Relaxed structures from a DFT study of the etch step *WBr2 + *Br → WBr3(g) (the W is an adatom, and takes Br from the terrace) on W(110) with 0.9 Br per nm² on its terrace

They can include metastable forms and reference structures, such as a clean host or a free molecule. Learned potentials proposed many of the starting structures, and made any amorphous part.

A slab (3 Br and 65 W atoms), relaxed in r2SCAN+rVV10 with the first 32 atoms held:
68
Lattice="10.9511 0 0 -3.6504 10.3248 0 0 0 22.5" pbc="T T F"
W 0.913 1.291 6
W 3.65 1.291 6
W 6.388 1.291 6
W 9.126 1.291 6
W 0 3.872 6
W 2.738 3.872 6
W 5.475 3.872 6
W 8.213 3.872 6
W -0.913 6.453 6
W 1.825 6.453 6
W 4.563 6.453 6
W 7.301 6.453 6
W -1.825 9.034 6
W 0.913 9.034 6
W 3.65 9.034 6
W 6.388 9.034 6
W 0 0 8.235
W 2.738 0 8.235
W 5.476 0 8.235
W 8.213 0 8.235
W -0.913 2.581 8.235
W 1.825 2.581 8.235
W 4.563 2.581 8.235
W 7.301 2.581 8.235
W -1.825 5.162 8.235
W 0.913 5.162 8.235
W 3.65 5.162 8.235
W 6.388 5.162 8.235
W -2.738 7.744 8.235
W 0 7.744 8.235
W 2.738 7.744 8.235
W 5.475 7.744 8.235
W 3.639 1.268 10.444
W 7.307 6.475 10.447
W 0.91 1.293 10.481
W 6.384 1.293 10.485
W 9.117 1.309 10.468
W -0.002 3.872 10.476
W 2.742 3.862 10.483
W 5.475 3.873 10.472
W 8.205 3.882 10.483
W -0.91 6.449 10.48
W 1.826 6.443 10.473
W 4.568 6.454 10.497
W -1.825 9.032 10.474
W 0.92 9.025 10.481
W 3.653 9.033 10.491
W 6.38 9.043 10.485
W 0.011 0.004 12.634
W 5.43 0.014 12.634
W 1.805 2.58 12.635
W 10.036 2.58 12.625
W -1.81 5.171 12.635
W 0.911 5.162 12.629
W -2.739 7.749 12.62
W 0.01 7.746 12.646
W -0.916 10.322 12.621
W 8.206 0.027 12.655
W 4.554 2.567 12.673
W 7.314 2.565 12.737
W 3.621 5.149 12.725
W 6.393 5.171 12.682
W 2.707 7.748 12.665
W 5.535 7.731 12.665
W 5.474 3.865 14.629
Br 4.201 8.677 14.739
Br 7.379 2.522 15.489
Br 3.514 5.129 15.484

A slab (3 Br and 65 W atoms), relaxed in r2SCAN+rVV10 with the first 32 atoms held:
68
Lattice="10.9511 0 0 -3.6504 10.3248 0 0 0 22.5" pbc="T T F"
W 0.913 1.291 6
W 3.65 1.291 6
W 6.388 1.291 6
W 9.126 1.291 6
W 0 3.872 6
W 2.738 3.872 6
W 5.475 3.872 6
W 8.213 3.872 6
W -0.913 6.453 6
W 1.825 6.453 6
W 4.563 6.453 6
W 7.301 6.453 6
W -1.825 9.034 6
W 0.913 9.034 6
W 3.65 9.034 6
W 6.388 9.034 6
W 0 0 8.235
W 2.738 0 8.235
W 5.476 0 8.235
W 8.213 0 8.235
W -0.913 2.581 8.235
W 1.825 2.581 8.235
W 4.563 2.581 8.235
W 7.301 2.581 8.235
W -1.825 5.162 8.235
W 0.913 5.162 8.235
W 3.65 5.162 8.235
W 6.388 5.162 8.235
W -2.738 7.744 8.235
W 0 7.744 8.235
W 2.738 7.744 8.235
W 5.475 7.744 8.235
W 7.315 6.473 10.447
W 0.914 1.29 10.478
W 3.639 1.266 10.454
W 6.388 1.298 10.473
W 9.118 1.296 10.479
W 0.001 3.869 10.474
W 2.743 3.863 10.476
W 5.476 3.873 10.477
W 8.209 3.879 10.483
W -0.91 6.439 10.469
W 1.829 6.447 10.481
W 4.57 6.45 10.48
W -1.82 9.031 10.494
W 0.914 9.031 10.489
W 3.649 9.037 10.476
W 6.385 9.039 10.472
W -0.911 2.576 12.63
W 1.814 2.581 12.635
W -1.803 5.169 12.633
W 0.919 5.171 12.627
W 2.779 7.713 12.63
W 8.203 7.74 12.614
W 5.475 7.762 12.636
W 1.856 10.299 12.644
W 4.56 10.32 12.632
W 7.3 10.318 12.644
W 2.688 0.032 12.659
W 4.556 2.581 12.664
W 7.315 2.573 12.733
W 3.64 5.164 12.747
W 6.407 5.176 12.674
W 0.008 7.715 12.675
W 5.481 3.877 14.62
Br 0.377 9.436 14.747
Br 7.377 2.519 15.484
Br 3.569 5.214 15.492

A slab (3 Br and 65 W atoms), relaxed in r2SCAN+rVV10 with the first 32 atoms held:
68
Lattice="10.9511 0 0 -3.6504 10.3248 0 0 0 22.5" pbc="T T F"
W 0.913 1.291 6
W 3.65 1.291 6
W 6.388 1.291 6
W 9.126 1.291 6
W 0 3.872 6
W 2.738 3.872 6
W 5.475 3.872 6
W 8.213 3.872 6
W -0.913 6.453 6
W 1.825 6.453 6
W 4.563 6.453 6
W 7.301 6.453 6
W -1.825 9.034 6
W 0.913 9.034 6
W 3.65 9.034 6
W 6.388 9.034 6
W 0 0 8.235
W 2.738 0 8.235
W 5.476 0 8.235
W 8.213 0 8.235
W -0.913 2.581 8.235
W 1.825 2.581 8.235
W 4.563 2.581 8.235
W 7.301 2.581 8.235
W -1.825 5.162 8.235
W 0.913 5.162 8.235
W 3.65 5.162 8.235
W 6.388 5.162 8.235
W -2.738 7.744 8.235
W 0 7.744 8.235
W 2.738 7.744 8.235
W 5.475 7.744 8.235
W 7.314 6.473 10.448
W 0.914 1.29 10.479
W 3.638 1.266 10.454
W 6.389 1.298 10.474
W 9.118 1.296 10.48
W 0.001 3.869 10.474
W 2.743 3.863 10.477
W 5.476 3.873 10.477
W 8.209 3.879 10.484
W -0.91 6.439 10.47
W 1.829 6.447 10.481
W 4.57 6.45 10.481
W -1.82 9.03 10.494
W 0.914 9.031 10.49
W 3.649 9.037 10.476
W 6.385 9.039 10.472
W -0.91 2.576 12.63
W 1.815 2.581 12.637
W -1.804 5.169 12.634
W 0.918 5.171 12.627
W 2.779 7.712 12.631
W 8.203 7.741 12.615
W 5.474 7.762 12.637
W 1.855 10.299 12.645
W 4.559 10.32 12.632
W 7.3 10.318 12.645
W 2.688 0.032 12.658
W 4.557 2.582 12.664
W 7.317 2.572 12.733
W 3.64 5.163 12.748
W 6.406 5.176 12.675
W 0.007 7.714 12.676
W 5.482 3.876 14.621
Br 0.376 9.435 14.747
Br 7.379 2.52 15.483
Br 3.57 5.212 15.491

A slab (3 Br and 65 W atoms), relaxed in r2SCAN+rVV10 with the first 32 atoms held:
68
Lattice="10.9511 0 0 -3.6504 10.3248 0 0 0 25" pbc="T T F"
W 0.913 1.291 6
W 3.65 1.291 6
W 6.388 1.291 6
W 9.126 1.291 6
W 0 3.872 6
W 2.738 3.872 6
W 5.475 3.872 6
W 8.213 3.872 6
W -0.913 6.453 6
W 1.825 6.453 6
W 4.563 6.453 6
W 7.301 6.453 6
W -1.825 9.034 6
W 0.913 9.034 6
W 3.65 9.034 6
W 6.388 9.034 6
W 0 0 8.235
W 2.738 0 8.235
W 5.476 0 8.235
W 8.213 0 8.235
W -0.913 2.581 8.235
W 1.825 2.581 8.235
W 4.563 2.581 8.235
W 7.301 2.581 8.235
W -1.825 5.162 8.235
W 0.913 5.162 8.235
W 3.65 5.162 8.235
W 6.388 5.162 8.235
W -2.738 7.744 8.235
W 0 7.744 8.235
W 2.738 7.744 8.235
W 5.475 7.744 8.235
W 7.315 6.473 10.448
W 0.914 1.29 10.479
W 3.639 1.265 10.454
W 6.388 1.298 10.474
W 9.118 1.296 10.48
W 0.001 3.869 10.474
W 2.743 3.863 10.477
W 5.476 3.873 10.478
W 8.209 3.879 10.484
W -0.91 6.439 10.47
W 1.829 6.447 10.481
W 4.569 6.45 10.48
W -1.82 9.031 10.494
W 0.914 9.031 10.49
W 3.649 9.037 10.476
W 6.385 9.039 10.472
W -0.911 2.576 12.63
W 1.815 2.581 12.635
W -1.804 5.168 12.634
W 0.919 5.171 12.628
W 2.779 7.712 12.631
W 8.203 7.74 12.615
W 5.474 7.762 12.636
W 1.856 10.299 12.645
W 4.559 10.32 12.633
W 7.3 10.318 12.644
W 2.688 0.032 12.658
W 4.557 2.582 12.665
W 7.316 2.571 12.733
W 3.639 5.164 12.747
W 6.406 5.175 12.675
W 0.008 7.714 12.676
W 5.481 3.878 14.622
Br 0.376 9.435 14.747
Br 7.376 2.518 15.482
Br 3.57 5.214 15.49

A molecule (3 Br and 1 W atoms, net moment 3 μB), relaxed in r2SCAN+rVV10:
4
pbc="F F F"
W 0 0 -0.001
Br -1.484 1.858 0.081
Br 2.345 0.358 -0.199
Br -0.861 -2.216 0.118

A slab (3 Br and 65 W atoms), relaxed in r2SCAN+rVV10 with the first 32 atoms held:
68
Lattice="10.9511 0 0 -3.6504 10.3248 0 0 0 25" pbc="T T F"
W 0.913 1.291 6
W 3.65 1.291 6
W 6.388 1.291 6
W 9.126 1.291 6
W 0 3.872 6
W 2.738 3.872 6
W 5.475 3.872 6
W 8.213 3.872 6
W -0.913 6.453 6
W 1.825 6.453 6
W 4.563 6.453 6
W 7.301 6.453 6
W -1.825 9.034 6
W 0.913 9.034 6
W 3.65 9.034 6
W 6.388 9.034 6
W 0 0 8.235
W 2.738 0 8.235
W 5.476 0 8.235
W 8.213 0 8.235
W -0.913 2.581 8.235
W 1.825 2.581 8.235
W 4.563 2.581 8.235
W 7.301 2.581 8.235
W -1.825 5.162 8.235
W 0.913 5.162 8.235
W 3.65 5.162 8.235
W 6.388 5.162 8.235
W -2.738 7.744 8.235
W 0 7.744 8.235
W 2.738 7.744 8.235
W 5.475 7.744 8.235
W 6.401 9.069 10.434
W 0.919 1.277 10.477
W 3.656 1.28 10.487
W 6.399 1.297 10.472
W 9.121 1.307 10.475
W 2.716 3.848 10.458
W -0.003 3.869 10.484
W 5.461 3.868 10.481
W 8.195 3.885 10.476
W -0.923 6.443 10.46
W 1.822 6.444 10.495
W 4.575 6.445 10.47
W 7.295 6.471 10.477
W -1.803 9.025 10.475
W 0.922 9.025 10.483
W 3.655 9.044 10.494
W 0.026 0.006 12.591
W 2.712 0.034 12.643
W 4.623 2.538 12.637
W 7.308 2.576 12.647
W 10.016 2.587 12.616
W 9.117 5.153 12.637
W -2.691 7.737 12.628
W 5.537 7.816 12.638
W 8.2 0.033 12.706
W 1.849 2.561 12.663
W 3.632 5.113 12.701
W 0.828 5.172 12.663
W 0.007 7.732 12.673
W 2.798 7.67 12.676
W 1.828 10.307 12.674
W 6.368 5.172 12.765
W 4.884 6.348 14.493
Br 1.958 4.141 14.811
Br 1.427 8.654 14.753
Br 5.124 9.165 15.094

A slab (3 Br and 65 W atoms), relaxed in r2SCAN+rVV10 with the first 32 atoms held:
68
Lattice="10.9511 0 0 -3.6504 10.3248 0 0 0 25" pbc="T T F"
W 0.913 1.291 6
W 3.65 1.291 6
W 6.388 1.291 6
W 9.126 1.291 6
W 0 3.872 6
W 2.738 3.872 6
W 5.475 3.872 6
W 8.213 3.872 6
W -0.913 6.453 6
W 1.825 6.453 6
W 4.563 6.453 6
W 7.301 6.453 6
W -1.825 9.034 6
W 0.913 9.034 6
W 3.65 9.034 6
W 6.388 9.034 6
W 0 0 8.235
W 2.738 0 8.235
W 5.476 0 8.235
W 8.213 0 8.235
W -0.913 2.581 8.235
W 1.825 2.581 8.235
W 4.563 2.581 8.235
W 7.301 2.581 8.235
W -1.825 5.162 8.235
W 0.913 5.162 8.235
W 3.65 5.162 8.235
W 6.388 5.162 8.235
W -2.738 7.744 8.235
W 0 7.744 8.235
W 2.738 7.744 8.235
W 5.475 7.744 8.235
W 2.713 3.841 10.449
W 0.912 1.288 10.487
W 3.66 1.278 10.475
W 6.391 1.289 10.493
W 9.116 1.299 10.484
W -0.012 3.865 10.464
W 5.466 3.865 10.487
W 8.2 3.88 10.481
W -0.905 6.45 10.485
W 1.831 6.446 10.499
W 4.571 6.449 10.462
W 7.301 6.467 10.472
W -1.808 9.031 10.469
W 0.927 9.024 10.483
W 3.665 9.035 10.486
W 6.398 9.067 10.452
W 0.026 0.013 12.6
W 1.807 2.584 12.602
W 7.311 2.604 12.65
W 10.03 2.599 12.639
W 3.622 5.093 12.632
W 9.114 5.167 12.636
W -2.696 7.735 12.629
W 5.528 7.796 12.632
W -0.891 10.317 12.634
W 1.831 10.306 12.629
W 8.193 0.012 12.698
W 4.599 2.558 12.696
W 0.89 5.127 12.68
W 6.411 5.222 12.741
W 2.766 7.676 12.705
W -0.038 7.773 12.675
W 4.766 6.304 14.536
Br 1.112 6.853 14.82
Br 4.06 3.845 15.137
Br 5.124 8.858 15.153

A slab (3 Br and 65 W atoms), relaxed in r2SCAN+rVV10 with the first 32 atoms held:
68
Lattice="10.9511 0 0 -3.6504 10.3248 0 0 0 25" pbc="T T F"
W 0.913 1.291 6
W 3.65 1.291 6
W 6.388 1.291 6
W 9.126 1.291 6
W 0 3.872 6
W 2.738 3.872 6
W 5.475 3.872 6
W 8.213 3.872 6
W -0.913 6.453 6
W 1.825 6.453 6
W 4.563 6.453 6
W 7.301 6.453 6
W -1.825 9.034 6
W 0.913 9.034 6
W 3.65 9.034 6
W 6.388 9.034 6
W 0 0 8.235
W 2.738 0 8.235
W 5.476 0 8.235
W 8.213 0 8.235
W -0.913 2.581 8.235
W 1.825 2.581 8.235
W 4.563 2.581 8.235
W 7.301 2.581 8.235
W -1.825 5.162 8.235
W 0.913 5.162 8.235
W 3.65 5.162 8.235
W 6.388 5.162 8.235
W -2.738 7.744 8.235
W 0 7.744 8.235
W 2.738 7.744 8.235
W 5.475 7.744 8.235
W 6.402 9.054 10.448
W 0.908 1.294 10.494
W 3.649 1.292 10.479
W 6.385 1.291 10.474
W 9.112 1.288 10.47
W -0.003 3.872 10.49
W 2.718 3.853 10.454
W 5.465 3.874 10.477
W 8.206 3.873 10.481
W -0.91 6.453 10.476
W 1.833 6.456 10.474
W 4.564 6.454 10.477
W 7.295 6.458 10.481
W -1.82 9.032 10.472
W 0.921 9.029 10.48
W 3.658 9.032 10.484
W 5.47 0.001 12.63
W 8.211 0.022 12.633
W 4.565 2.571 12.635
W 7.307 2.589 12.627
W 0.879 5.183 12.644
W 9.082 5.191 12.63
W -2.721 7.749 12.637
W -0.004 7.739 12.632
W -0.92 10.321 12.647
W 7.301 10.315 12.614
W 1.872 2.546 12.659
W 10.008 2.58 12.676
W 3.652 5.156 12.665
W 6.393 5.153 12.747
W 2.724 7.755 12.733
W 5.481 7.765 12.674
W 4.565 6.462 14.622
Br 0.558 3.502 14.749
Br 6.459 5.105 15.492
Br 2.653 7.796 15.484

A slab (3 Br and 65 W atoms), relaxed in r2SCAN+rVV10 with the first 32 atoms held:
68
Lattice="10.9511 0 0 -3.6504 10.3248 0 0 0 25" pbc="T T F"
W 0.913 1.291 6
W 3.65 1.291 6
W 6.388 1.291 6
W 9.126 1.291 6
W 0 3.872 6
W 2.738 3.872 6
W 5.475 3.872 6
W 8.213 3.872 6
W -0.913 6.453 6
W 1.825 6.453 6
W 4.563 6.453 6
W 7.301 6.453 6
W -1.825 9.034 6
W 0.913 9.034 6
W 3.65 9.034 6
W 6.388 9.034 6
W 0 0 8.235
W 2.738 0 8.235
W 5.476 0 8.235
W 8.213 0 8.235
W -0.913 2.581 8.235
W 1.825 2.581 8.235
W 4.563 2.581 8.235
W 7.301 2.581 8.235
W -1.825 5.162 8.235
W 0.913 5.162 8.235
W 3.65 5.162 8.235
W 6.388 5.162 8.235
W -2.738 7.744 8.235
W 0 7.744 8.235
W 2.738 7.744 8.235
W 5.475 7.744 8.235
W 2.723 3.85 10.447
W 6.404 9.055 10.447
W 0.909 1.293 10.492
W 3.657 1.282 10.47
W 6.393 1.278 10.47
W 9.113 1.304 10.49
W -0.017 3.88 10.49
W 5.477 3.876 10.492
W 8.2 3.881 10.497
W 1.819 6.434 10.479
W -0.899 6.453 10.47
W 4.558 6.456 10.466
W 7.297 6.45 10.492
W -1.815 9.031 10.47
W 0.921 9.029 10.469
W 3.666 9.046 10.479
W 5.467 0.002 12.64
W 4.565 2.539 12.62
W -0.876 2.555 12.634
W 1.835 2.558 12.609
W 3.647 5.096 12.649
W -2.697 7.755 12.62
W -0.005 7.751 12.641
W 5.537 7.769 12.649
W -3.625 10.324 12.609
W -0.894 10.312 12.645
W 8.187 0.033 12.689
W 7.294 2.57 12.682
W -1.817 5.172 12.682
W 0.873 5.176 12.689
W 6.302 5.223 12.748
W 2.714 7.76 12.672
W 4.08 6.795 14.56
Br 7.695 4.239 14.774
Br 2.348 4.918 15.111
Br 5.273 9.055 15.109
